Relaxed structures from a DFT study of an O vacancy holding one H in amorphous Ga-Zn oxide (Ga:Zn = 2:1)

They can include metastable forms and reference structures, such as a clean host or a free molecule. Learned potentials proposed many of the starting structures, and made any amorphous part.

A periodic cell (Ga48HO95Zn24, charge -1), relaxed in HSE06:
168
Lattice="12.9038 0 0 0 12.9038 0 0 0 12.9038" pbc="T T T"
O 6.733 6.257 0.033
Ga 5.612 2.654 0.164
O 10.917 2.769 0.211
Zn 2.529 4.592 0.172
Ga 12.239 10.932 0.189
Ga 9.121 3.348 0.345
O 9.415 5.175 0.278
O 9.103 0.317 0.407
Ga 4.813 9.291 0.418
O 5.864 0.724 0.509
O 4.41 11.053 0.51
O 0.792 3.728 0.612
O 3.786 3.03 0.771
O 1.855 0.781 1.092
O 9.16 10.387 1.138
O 11.613 12.515 1.08
O 11.745 9.487 1.248
O 11.937 6.175 1.295
O 6.428 8.934 1.307
Ga 1.917 7.719 1.541
Ga 7.01 7.152 1.649
O 3.685 8.364 1.577
Ga 9.842 12.014 1.569
Ga 5.258 12.229 1.614
O 8.822 7.345 1.717
O 2.072 5.906 1.782
Ga 10.163 6.125 1.846
Zn 0.036 0.773 2.012
O 5.988 3.194 1.972
O 8.968 2.711 2.089
Zn 0.347 4.888 2.08
Ga 7.697 10.002 2.067
O 6.867 11.673 2.348
Ga 4.212 3.295 2.546
Zn 10.707 3.057 2.692
Ga 2.597 0.541 2.764
O 1.03 8.571 2.918
Ga 12.164 9.136 2.961
O 4.091 12.419 3.025
O 12.334 2.318 3.085
Ga 7.457 2.982 3.06
O 5.924 6.915 3.079
O 10.331 4.924 3.221
Ga 4.55 8.116 3.25
O 9.45 12.275 3.33
O 1.027 12.836 3.47
O 3.224 2.121 3.573
O 4.129 4.685 3.648
O 10.992 7.824 3.636
Zn 2.468 5.627 3.846
O 8.076 9.389 3.785
Ga 7.703 12.616 3.757
O 7.095 1.407 3.958
O 7.583 4.526 4.001
O 0.652 4.747 4.007
O 5.066 9.734 3.973
O 11.995 10.635 4.065
Zn 5.811 5.329 4.325
O 3.182 7.44 4.268
Ga 0.231 3.023 4.596
Ga 9.456 8.298 4.57
Zn 3.824 11.193 4.632
Zn 12.178 6.391 4.696
Ga 9.271 5.122 4.794
Ga 1.794 8.705 4.818
O 1.921 10.592 4.79
Zn 10.306 11.186 4.797
Ga 0.444 11.716 4.794
Ga 6.644 9.91 4.906
O 8.538 6.814 5.028
O 7.103 11.664 5.226
O 0.651 7.411 5.406
O 1.359 1.849 5.514
Ga 3.114 2.33 5.476
Zn 6.216 1.638 5.683
O 10.909 5.562 5.803
O 9.85 9.489 5.935
O 4.404 1.203 6.089
O 12.123 2.917 6.13
O 9.218 3.703 6.138
O 5.256 6.115 6.107
O 9.596 12.343 6.115
O 12.527 12.596 6.235
O 6.231 3.462 6.256
O 3.047 3.986 6.253
Zn 7.054 6.886 6.255
O 6.558 8.754 6.302
Zn 3.683 7.146 6.423
O 2.768 8.822 6.496
O 4.37 11.362 6.54
H 7.344 0.935 6.679
Ga 10.924 4.072 6.87
Ga 7.913 12.335 6.932
Ga 0.164 1.374 6.974
Zn 4.843 4.425 7.107
Ga 7.721 3.867 7.178
Zn 0.696 7.463 7.393
O 12.522 9.089 7.401
Ga 10.768 9.474 7.514
Ga 3.285 10.212 7.503
Ga 10.72 12.68 7.491
Ga 4.443 0.083 7.633
O 2.346 6.45 7.632
O 7.63 5.672 7.665
Ga 2.335 4.684 7.85
Ga 6.347 9.377 7.983
O 7.199 10.974 7.998
O 11.417 1.353 8.065
O 11.155 11.139 8.422
O 8.927 0.123 8.492
O 1.214 1.216 8.475
O 2.046 11.042 8.542
O 0.819 4.117 8.63
O 4.606 9.291 8.609
Zn 0.274 10.464 8.578
O 10.899 4.29 8.7
O 5.978 0.343 8.786
O 7.806 3.111 8.816
O 3.86 4.117 8.797
O 12.481 6.765 8.97
O 7.272 8.214 9.139
O 10.159 8.64 9.105
Zn 2.554 12.867 9.082
Ga 7.225 6.316 9.306
Ga 8.218 1.476 9.509
Ga 12.414 5.043 9.502
Zn 1.376 2.581 9.768
Zn 9.272 4.095 9.783
Ga 7.019 11.773 9.752
Ga 11.277 1.669 9.851
Ga 11.72 8.086 9.977
O 5.696 5.859 10.102
Ga 8.631 8.993 10.169
O 0.214 9.262 10.187
Zn 10.355 11.468 10.313
Zn 4.899 0.851 10.362
O 8.576 5.743 10.442
Ga 4.577 9.633 10.426
O 8.527 10.782 10.35
O 9.637 2.302 10.491
Ga 4.072 4.021 10.615
O 12.535 2.672 10.704
O 5.631 11.047 10.672
O 11.333 0.143 10.831
O 7.389 0.441 10.828
O 3.138 0.326 11.161
O 5.18 2.649 11.245
O 2.438 3.236 11.202
O 2.994 9.883 11.258
O 12.466 5.226 11.402
Ga 1.306 9.332 11.609
Ga 5.296 6.51 11.732
O 11.188 7.653 11.687
O 8.603 8.216 11.831
O 5.058 8.343 11.754
O 11.019 10.52 11.833
O 3.893 5.371 11.939
Ga 8.484 6.416 12.145
Zn 2.871 11.662 12.233
Ga 12.402 3.575 12.274
Zn 10.79 0.872 12.47
Zn 2.595 1.754 12.489
Ga 12.466 6.734 12.531
Ga 7.545 0.798 12.586
O 7.553 2.687 12.593
O 1.132 7.788 12.718
O 1.087 10.836 12.685
Zn 10.125 9.102 12.826

A periodic cell (Ga48HO95Zn24, charge +1), relaxed in r2SCAN:
168
Lattice="12.9038 0 0 0 12.9038 0 0 0 12.9038" pbc="T T T"
O 10.978 2.71 0.143
Ga 5.647 2.752 0.121
Zn 2.587 4.714 0.066
O 9.085 0.231 0.249
O 9.445 5.13 0.208
Ga 12.225 10.845 0.22
Ga 9.173 3.308 0.293
O 5.816 0.75 0.453
O 0.94 3.539 0.513
Ga 4.814 9.274 0.495
O 4.397 11.045 0.513
O 3.804 3.141 0.674
O 1.898 0.598 1.024
O 9.196 10.367 1.117
O 11.588 12.459 1.054
O 11.745 9.371 1.229
O 12.007 6.061 1.255
O 6.435 8.882 1.33
Ga 1.925 7.642 1.54
O 2.127 5.836 1.597
Ga 7.005 7.071 1.642
O 8.834 7.261 1.633
O 3.67 8.36 1.626
Ga 9.786 12.032 1.56
Ga 5.274 12.241 1.601
Ga 10.209 6.048 1.785
O 6.004 3.317 1.904
Zn 12.891 0.699 1.994
O 8.943 2.641 2.034
Zn 0.503 4.788 1.999
Ga 7.719 9.981 2.034
O 6.889 11.674 2.282
Ga 4.212 3.394 2.452
Zn 10.673 3.01 2.656
Ga 2.588 0.525 2.773
O 12.327 2.289 2.972
O 5.881 6.772 3.046
O 0.976 8.388 2.955
Ga 12.146 9.081 2.957
O 4.072 12.378 2.994
Ga 7.434 2.96 3.056
O 10.338 4.872 3.189
O 3.171 2.154 3.334
Ga 4.568 8.039 3.279
O 9.402 12.348 3.316
O 1.01 12.795 3.431
O 11.035 7.748 3.662
O 8.115 9.345 3.741
Ga 7.622 12.677 3.742
O 0.632 4.741 3.939
O 6.953 1.437 3.967
O 4.093 4.405 3.955
O 7.602 4.519 3.973
O 5.06 9.691 3.994
O 11.871 10.615 4.02
O 3.23 7.362 4.305
Zn 5.825 5.245 4.413
Ga 0.187 3.026 4.48
Zn 3.726 11.109 4.51
Zn 2.364 5.605 4.594
Zn 12.23 6.34 4.641
Ga 9.49 8.267 4.554
O 1.845 10.439 4.623
Ga 0.411 11.595 4.67
Ga 9.283 5.104 4.763
Ga 1.826 8.573 4.807
Zn 10.125 11.207 4.793
Ga 6.691 9.904 4.859
O 8.539 6.801 4.99
Ga 3.199 2.819 5.144
O 7.151 11.632 5.175
O 1.487 2.027 5.337
O 0.879 7.097 5.463
O 10.941 5.555 5.774
O 9.849 9.483 5.918
Zn 6.285 1.544 6.015
O 12.114 2.842 6.048
O 4.261 1.667 6.11
O 9.245 3.685 6.126
O 12.668 12.614 6.123
O 6.258 3.505 6.246
O 2.88 4.389 6.172
O 5.291 6.162 6.167
Zn 7.089 6.949 6.24
O 9.606 12.409 6.23
O 6.579 8.822 6.325
O 3.766 11.772 6.396
O 2.86 8.892 6.46
Zn 3.815 7.258 6.638
Ga 0.363 1.445 6.802
Ga 10.962 4.054 6.82
Ga 7.789 12.722 6.897
Zn 4.887 4.458 7.131
Ga 3.406 0.515 7.24
Ga 7.754 3.927 7.164
O 12.617 9.047 7.242
Ga 11.086 12.589 7.247
Zn 0.743 7.408 7.444
Ga 10.844 9.409 7.447
Ga 3.27 10.323 7.454
O 7.761 5.748 7.617
Ga 2.368 4.843 7.92
O 2.47 6.631 7.912
O 1.826 1.232 7.995
Ga 6.406 9.533 7.981
O 6.909 11.282 7.998
O 11.748 1.192 8.075
O 11.274 11.093 8.335
O 0.876 4.037 8.53
Zn 0.329 10.373 8.516
O 2.007 11.217 8.458
O 4.63 9.54 8.589
H 5.072 12.42 8.566
O 8.616 0.145 8.7
O 3.878 4.061 8.72
O 10.974 4.173 8.67
O 4.393 0.158 8.842
O 7.792 3.259 8.863
O 12.517 6.675 8.947
O 7.346 8.341 9.092
O 10.279 8.598 9.064
Ga 7.289 6.414 9.232
Zn 1.529 2.429 9.544
Ga 12.492 4.934 9.486
Ga 8.211 1.663 9.604
Ga 11.32 1.663 9.792
Zn 9.349 4.208 9.755
Ga 7.372 11.8 9.762
O 5.694 6.064 9.93
Ga 11.806 8.01 9.985
Zn 2.661 12.041 9.996
Ga 8.768 8.939 10.143
O 0.318 9.203 10.117
Zn 10.573 11.408 10.241
O 8.734 10.739 10.322
O 8.615 5.83 10.402
O 9.713 2.365 10.473
Ga 4.084 3.939 10.545
Ga 4.665 9.834 10.458
O 12.683 2.604 10.572
O 5.754 11.28 10.623
O 7.109 0.587 10.746
O 11.389 0.136 10.788
Zn 4.975 0.654 10.826
O 2.468 3.126 11.043
O 2.947 10.207 10.982
O 5.229 2.638 11.213
O 3.125 0.257 11.426
O 12.566 5.152 11.379
Ga 5.285 6.592 11.598
Ga 1.404 9.353 11.565
O 11.238 7.579 11.671
O 4.94 8.45 11.735
O 3.919 5.381 11.757
O 8.639 8.229 11.821
O 11.124 10.415 11.77
Ga 8.489 6.421 12.147
Ga 12.501 3.47 12.195
Zn 10.821 0.824 12.43
O 7.59 2.686 12.52
Ga 12.546 6.683 12.512
Ga 7.51 0.811 12.557
Zn 2.45 1.929 12.58
O 1.203 7.803 12.666
Zn 10.157 9.049 12.816
O 1.096 10.749 12.768
O 6.696 6.295 12.85
Zn 2.656 11.884 12.866

A periodic cell (Ga48HO95Zn24, charge +1), relaxed in HSE06:
168
Lattice="12.9038 0 0 0 12.9038 0 0 0 12.9038" pbc="T T T"
Ga 5.647 2.742 0.131
O 10.967 2.713 0.12
Zn 2.594 4.712 0.07
O 9.425 5.119 0.2
Ga 12.224 10.85 0.221
O 9.075 0.231 0.253
Ga 9.169 3.298 0.299
O 5.821 0.746 0.461
O 0.928 3.546 0.502
Ga 4.815 9.277 0.495
O 4.398 11.043 0.519
O 3.806 3.138 0.686
O 1.897 0.597 1.038
O 9.183 10.372 1.116
O 11.582 12.461 1.055
O 11.987 6.055 1.237
O 11.74 9.397 1.244
O 6.436 8.89 1.325
Ga 1.923 7.655 1.537
O 2.115 5.853 1.578
Ga 7.004 7.082 1.629
O 8.83 7.247 1.628
O 3.668 8.37 1.623
Ga 9.781 12.03 1.554
Ga 5.276 12.237 1.602
Ga 10.192 6.026 1.761
O 6.001 3.302 1.911
Zn 12.884 0.693 2.017
O 8.937 2.646 2.038
Zn 0.502 4.803 1.988
Ga 7.715 9.985 2.04
O 6.883 11.671 2.29
Ga 4.215 3.373 2.461
Zn 10.655 3.009 2.69
Ga 2.591 0.519 2.778
O 0.975 8.399 2.949
O 12.308 2.282 2.993
O 5.874 6.777 3.023
Ga 12.149 9.095 2.964
O 4.068 12.368 2.986
Ga 7.431 2.957 3.062
O 10.316 4.876 3.181
O 3.191 2.134 3.349
Ga 4.565 8.039 3.272
O 9.396 12.341 3.308
O 1.017 12.796 3.442
O 11.045 7.773 3.682
O 8.115 9.337 3.739
Ga 7.623 12.67 3.747
O 0.628 4.74 3.93
O 6.963 1.43 3.964
O 4.083 4.393 3.952
O 7.592 4.511 3.985
O 5.066 9.678 4.001
O 11.88 10.626 4.027
O 3.225 7.362 4.29
Zn 5.812 5.257 4.391
Ga 0.181 3.035 4.483
Zn 3.729 11.102 4.512
Zn 2.358 5.604 4.596
Zn 12.228 6.358 4.645
Ga 9.493 8.269 4.561
O 1.844 10.436 4.625
Ga 0.418 11.595 4.676
Ga 9.277 5.109 4.761
Ga 1.834 8.572 4.803
Zn 10.128 11.215 4.794
Ga 6.697 9.895 4.86
O 8.545 6.804 4.995
Ga 3.197 2.817 5.151
O 7.163 11.616 5.17
O 1.481 2.045 5.335
O 0.885 7.105 5.46
O 10.943 5.547 5.758
O 9.859 9.484 5.919
Zn 6.277 1.537 6.014
O 4.248 1.667 6.122
O 12.118 2.849 6.055
O 9.245 3.698 6.126
O 12.678 12.618 6.125
O 2.885 4.391 6.177
O 5.295 6.166 6.151
Zn 7.095 6.95 6.249
O 9.619 12.416 6.235
O 6.257 3.491 6.265
O 6.589 8.825 6.33
O 2.881 8.9 6.446
O 3.761 11.774 6.401
Zn 3.822 7.263 6.646
Ga 0.365 1.447 6.797
Ga 10.961 4.06 6.814
Ga 7.799 12.717 6.905
Zn 4.888 4.463 7.119
Ga 3.401 0.511 7.246
Ga 7.753 3.92 7.162
O 12.617 9.053 7.247
Ga 11.097 12.592 7.246
Zn 0.747 7.415 7.442
Ga 10.849 9.417 7.447
Ga 3.277 10.322 7.453
O 7.745 5.738 7.624
Ga 2.379 4.851 7.925
O 2.475 6.635 7.908
O 1.823 1.235 7.988
Ga 6.413 9.532 7.984
O 6.916 11.274 8.003
O 11.751 1.192 8.075
O 11.279 11.098 8.33
O 0.888 4.06 8.546
Zn 0.332 10.377 8.516
O 2.019 11.208 8.46
O 4.637 9.536 8.585
H 5.068 12.418 8.575
O 8.613 0.13 8.71
O 3.886 4.083 8.728
O 10.979 4.203 8.658
O 4.391 0.155 8.846
O 7.803 3.24 8.851
O 12.521 6.691 8.948
O 7.361 8.338 9.083
O 10.285 8.609 9.062
Ga 7.292 6.415 9.234
Zn 1.517 2.441 9.543
Ga 12.492 4.955 9.479
Ga 8.214 1.65 9.6
Zn 9.35 4.197 9.736
Ga 11.325 1.65 9.794
Ga 7.371 11.789 9.765
O 5.697 6.096 9.929
Ga 11.81 8.023 9.98
Zn 2.676 12.017 10.008
Ga 8.773 8.936 10.14
O 0.318 9.212 10.119
Zn 10.57 11.404 10.241
O 8.731 10.732 10.325
O 8.604 5.813 10.4
O 9.717 2.355 10.45
Ga 4.079 3.937 10.549
Ga 4.667 9.817 10.455
O 12.68 2.593 10.575
O 5.761 11.253 10.613
O 7.105 0.581 10.744
O 11.384 0.133 10.791
Zn 4.965 0.679 10.815
O 2.477 3.113 11.042
O 2.951 10.188 10.978
O 5.23 2.647 11.225
O 3.128 0.249 11.433
O 12.562 5.154 11.37
Ga 5.28 6.594 11.595
Ga 1.402 9.354 11.563
O 11.254 7.588 11.663
O 4.936 8.448 11.742
O 3.926 5.377 11.754
O 8.655 8.212 11.809
O 11.125 10.42 11.775
Ga 8.478 6.412 12.136
Ga 12.494 3.474 12.185
Zn 10.812 0.82 12.431
O 7.587 2.676 12.53
Ga 12.545 6.683 12.506
Ga 7.505 0.807 12.551
Zn 2.452 1.926 12.586
O 1.194 7.812 12.666
O 6.692 6.306 12.843
Zn 10.155 9.059 12.815
O 1.09 10.754 12.753
Zn 2.652 11.886 12.879

A periodic cell (Ga48HO95Zn24, charge +1), relaxed in r2SCAN:
168
Lattice="12.9038 0 0 0 12.9038 0 0 0 12.9038" pbc="T T T"
Ga 5.649 2.656 0.036
Zn 2.585 11.907 0.034
O 9.448 5.064 0.123
Zn 2.654 4.73 0.241
O 9.091 0.174 0.347
O 11.126 2.664 0.275
Ga 12.249 10.816 0.306
O 1.032 3.511 0.429
O 5.803 0.694 0.489
Ga 4.762 9.278 0.521
O 4.291 11.026 0.611
O 3.817 3.055 0.657
O 1.88 0.629 1.143
O 11.616 12.438 1.143
O 11.741 9.312 1.242
O 9.231 10.337 1.228
O 11.977 5.965 1.251
O 6.425 8.919 1.296
O 8.82 7.165 1.49
Ga 6.981 7.121 1.648
Ga 1.889 7.625 1.588
Ga 5.217 12.219 1.644
Ga 10.159 5.905 1.735
O 3.652 8.309 1.662
Ga 9.823 12 1.657
O 8.936 2.655 1.806
O 6.062 3.239 1.801
O 2.087 5.803 1.764
Zn 0.432 4.688 1.99
Zn 0.013 0.72 2.052
Ga 7.698 9.987 2.054
O 6.862 11.669 2.305
Zn 10.676 2.983 2.434
Ga 4.306 3.324 2.43
Ga 2.59 0.54 2.868
O 12.354 2.364 2.923
Ga 7.51 2.938 2.931
O 0.937 8.392 2.968
Ga 12.093 9.039 2.99
O 5.956 6.903 3.118
O 4.077 12.395 3.084
O 10.316 4.806 3.188
Ga 4.519 8.03 3.325
O 3.264 2.169 3.437
O 9.4 12.333 3.407
O 1.005 12.795 3.5
O 4.211 4.631 3.639
O 10.968 7.724 3.678
Ga 7.609 12.682 3.729
O 8.072 9.296 3.756
O 7.625 4.459 3.934
O 0.621 4.736 3.944
O 7.022 1.465 3.964
O 5.021 9.68 4.03
O 11.821 10.595 4.027
Zn 2.499 5.46 4.15
Zn 5.9 5.288 4.319
O 3.159 7.322 4.317
Ga 0.115 3.043 4.5
Zn 12.189 6.298 4.62
Ga 9.46 8.242 4.612
O 1.814 10.424 4.643
Zn 3.69 11.094 4.582
Ga 0.374 11.555 4.679
Ga 9.261 5.042 4.782
Ga 1.756 8.559 4.838
Ga 6.656 9.858 4.864
Zn 10.117 11.207 4.899
O 8.526 6.754 5.038
O 7.133 11.605 5.167
O 1.391 1.958 5.295
Ga 3.118 2.588 5.28
O 0.677 7.23 5.477
O 10.923 5.462 5.765
Zn 6.305 1.569 6.026
O 12.038 2.765 6.037
O 2.952 4.286 6.015
O 9.814 9.476 5.968
O 5.292 6.172 6.061
O 12.596 12.55 6.115
O 4.295 1.545 6.192
O 6.299 3.467 6.343
O 9.166 3.682 6.259
Zn 7.062 6.974 6.273
O 2.873 8.87 6.432
O 6.624 8.87 6.39
O 9.555 12.36 6.414
Zn 3.719 7.174 6.493
O 3.819 11.7 6.457
Ga 0.35 1.362 6.792
Ga 10.928 3.986 6.838
Ga 7.648 12.586 6.785
Zn 4.857 4.481 6.99
Ga 7.708 3.986 7.338
Ga 11.114 12.567 7.341
Ga 3.514 0.394 7.42
Zn 0.607 7.302 7.434
O 12.521 8.971 7.4
Ga 10.77 9.411 7.534
Ga 3.244 10.268 7.484
O 7.659 5.816 7.705
Ga 2.327 4.754 7.754
O 2.375 6.54 7.758
O 1.849 1.21 7.905
H 9.168 1.59 8.009
Ga 6.402 9.583 8.04
O 11.883 1.136 8.131
O 7.048 11.32 8.126
O 0.848 3.965 8.416
O 11.255 11.075 8.427
O 1.968 11.129 8.48
O 3.877 4.137 8.615
O 4.63 9.534 8.614
Zn 0.312 10.288 8.615
O 10.927 3.983 8.712
O 9.32 1.21 8.885
O 12.401 6.519 8.949
O 4.221 0.111 9.078
O 7.726 3.476 9.101
O 10.207 8.546 9.114
O 7.244 8.362 9.194
Ga 7.163 6.448 9.328
Zn 1.455 2.34 9.455
Ga 12.509 4.771 9.518
Ga 11.086 1.826 9.704
Zn 9.382 4.477 9.8
Ga 11.752 7.901 9.975
Ga 7.164 11.661 9.975
Zn 2.734 11.972 10.01
O 5.608 5.933 10.067
Ga 8.084 2.054 10.18
Ga 8.721 8.97 10.191
O 0.272 9.085 10.196
O 8.758 10.792 10.231
Zn 10.57 11.494 10.312
Ga 4.126 4.159 10.437
Zn 4.166 1.362 10.499
O 12.598 2.714 10.471
O 8.568 6.03 10.458
Ga 4.603 9.68 10.485
O 7.344 0.439 10.741
O 11.16 0.337 10.782
O 2.674 2.908 10.82
O 9.672 2.835 10.943
O 5.906 10.819 10.932
O 2.91 10.145 10.991
O 5.299 2.825 11.11
O 12.589 5.142 11.403
O 2.809 0.273 11.508
Ga 1.385 9.296 11.615
Ga 5.221 6.55 11.729
O 11.191 7.553 11.699
O 3.778 5.411 11.796
O 4.774 8.343 11.822
O 11.12 10.521 11.845
O 8.602 8.335 11.895
Ga 12.51 3.447 12.178
O 7.557 2.496 12.336
Ga 8.505 6.515 12.257
Zn 10.869 0.775 12.547
Ga 12.512 6.661 12.532
Ga 7.477 0.607 12.61
Zn 2.341 1.96 12.616
O 1.188 7.735 12.719
Zn 10.168 9.083 12.826
Ga 9.246 3.22 12.865
O 6.663 6.29 12.901
O 1.109 10.668 12.857

A periodic cell (Ga48HO95Zn24, charge +1), relaxed in HSE06:
168
Lattice="12.9038 0 0 0 12.9038 0 0 0 12.9038" pbc="T T T"
Ga 5.643 2.647 0.046
Zn 2.577 11.906 0.047
O 9.43 5.057 0.107
Zn 2.656 4.728 0.231
O 11.114 2.674 0.268
Ga 12.247 10.817 0.309
O 9.085 0.179 0.352
O 1.019 3.514 0.416
O 5.809 0.688 0.492
Ga 4.763 9.281 0.517
O 4.296 11.028 0.609
O 3.811 3.056 0.667
O 11.61 12.436 1.144
O 1.876 0.626 1.164
O 11.96 5.958 1.23
O 9.212 10.345 1.219
O 6.425 8.926 1.292
O 11.73 9.339 1.265
O 8.813 7.15 1.478
Ga 6.977 7.13 1.629
Ga 1.888 7.639 1.581
Ga 9.818 11.996 1.649
Ga 5.22 12.215 1.645
O 2.08 5.822 1.73
Ga 10.144 5.886 1.708
O 3.647 8.327 1.661
O 8.922 2.662 1.801
O 6.049 3.223 1.81
Zn 0.44 4.716 1.978
Zn 0.008 0.701 2.082
Ga 7.693 9.99 2.06
O 6.856 11.665 2.315
Zn 10.663 2.983 2.436
Ga 4.298 3.315 2.438
Ga 2.596 0.538 2.877
Ga 7.503 2.933 2.933
O 12.319 2.333 2.952
O 0.937 8.395 2.965
Ga 12.099 9.052 3.001
O 5.944 6.904 3.087
O 4.074 12.386 3.075
O 10.289 4.806 3.168
Ga 4.518 8.033 3.316
O 9.395 12.321 3.397
O 3.28 2.155 3.455
O 1.02 12.791 3.519
O 4.195 4.629 3.631
O 10.979 7.746 3.699
Ga 7.612 12.675 3.734
O 8.071 9.291 3.754
O 7.612 4.445 3.946
O 0.623 4.725 3.93
O 7.033 1.455 3.96
O 5.029 9.67 4.036
O 11.835 10.602 4.039
Zn 2.496 5.459 4.184
Zn 5.887 5.3 4.296
O 3.163 7.326 4.309
Ga 0.103 3.044 4.498
Zn 12.191 6.316 4.629
Ga 9.462 8.241 4.617
O 1.814 10.416 4.646
Zn 3.693 11.086 4.584
Ga 0.385 11.554 4.693
Ga 9.253 5.043 4.772
Ga 1.767 8.556 4.838
Ga 6.662 9.852 4.866
Zn 10.124 11.211 4.897
O 8.528 6.754 5.035
O 7.145 11.594 5.168
O 1.382 1.971 5.294
Ga 3.11 2.583 5.292
O 0.699 7.222 5.477
O 10.921 5.451 5.74
Zn 6.295 1.563 6.027
O 12.047 2.782 6.048
O 2.954 4.281 6.028
O 9.822 9.472 5.968
O 5.299 6.171 6.051
O 12.605 12.554 6.122
O 4.281 1.543 6.205
O 9.167 3.692 6.259
Zn 7.069 6.973 6.28
O 6.299 3.451 6.376
O 2.892 8.879 6.424
O 6.631 8.873 6.394
O 9.569 12.359 6.414
Zn 3.731 7.183 6.498
O 3.811 11.703 6.459
Ga 0.346 1.368 6.789
Ga 10.923 3.994 6.833
Ga 7.663 12.574 6.786
Zn 4.862 4.483 6.991
Ga 7.713 3.982 7.34
Ga 11.123 12.568 7.34
Ga 3.501 0.392 7.426
Zn 0.621 7.314 7.436
O 12.526 8.98 7.388
Ga 10.78 9.414 7.53
Ga 3.252 10.271 7.485
O 7.654 5.807 7.709
Ga 2.341 4.765 7.768
O 2.389 6.546 7.757
O 1.838 1.215 7.903
H 9.177 1.583 8.014
Ga 6.41 9.585 8.042
O 11.877 1.14 8.129
O 7.06 11.316 8.134
O 0.864 3.99 8.44
O 11.26 11.078 8.421
O 1.977 11.121 8.48
O 3.883 4.155 8.627
O 4.639 9.536 8.612
Zn 0.315 10.291 8.608
O 10.934 4.024 8.702
O 9.329 1.2 8.884
O 12.414 6.54 8.952
O 4.203 0.114 9.081
O 7.743 3.457 9.096
O 10.219 8.556 9.11
O 7.265 8.366 9.181
Ga 7.175 6.457 9.325
Zn 1.438 2.35 9.456
Ga 12.506 4.794 9.509
Ga 11.093 1.803 9.714
Zn 9.38 4.462 9.8
Ga 11.759 7.915 9.974
Ga 7.172 11.653 9.981
Zn 2.737 11.965 10.017
O 5.617 5.968 10.054
Ga 8.096 2.036 10.169
Ga 8.731 8.97 10.186
O 0.274 9.096 10.193
O 8.763 10.788 10.235
Zn 10.579 11.483 10.314
Ga 4.111 4.138 10.445
Zn 4.152 1.352 10.513
O 12.584 2.71 10.474
O 8.57 6.024 10.452
Ga 4.603 9.672 10.481
O 7.352 0.433 10.743
O 11.167 0.326 10.792
O 2.671 2.895 10.819
O 9.667 2.816 10.941
O 5.91 10.805 10.918
O 2.913 10.136 10.987
O 5.285 2.818 11.128
O 12.585 5.144 11.393
O 2.794 0.27 11.52
Ga 1.384 9.301 11.609
Ga 5.217 6.554 11.712
O 11.207 7.562 11.692
O 3.786 5.406 11.783
O 4.77 8.344 11.824
O 11.126 10.516 11.85
O 8.616 8.323 11.881
Ga 12.497 3.455 12.171
Ga 8.492 6.511 12.243
O 7.549 2.494 12.338
Ga 12.514 6.661 12.523
Ga 7.478 0.615 12.608
Zn 10.86 0.778 12.553
Zn 2.33 1.956 12.63
O 1.178 7.748 12.716
Zn 10.166 9.088 12.828
O 1.101 10.669 12.846
Ga 9.233 3.215 12.864
O 6.657 6.302 12.886
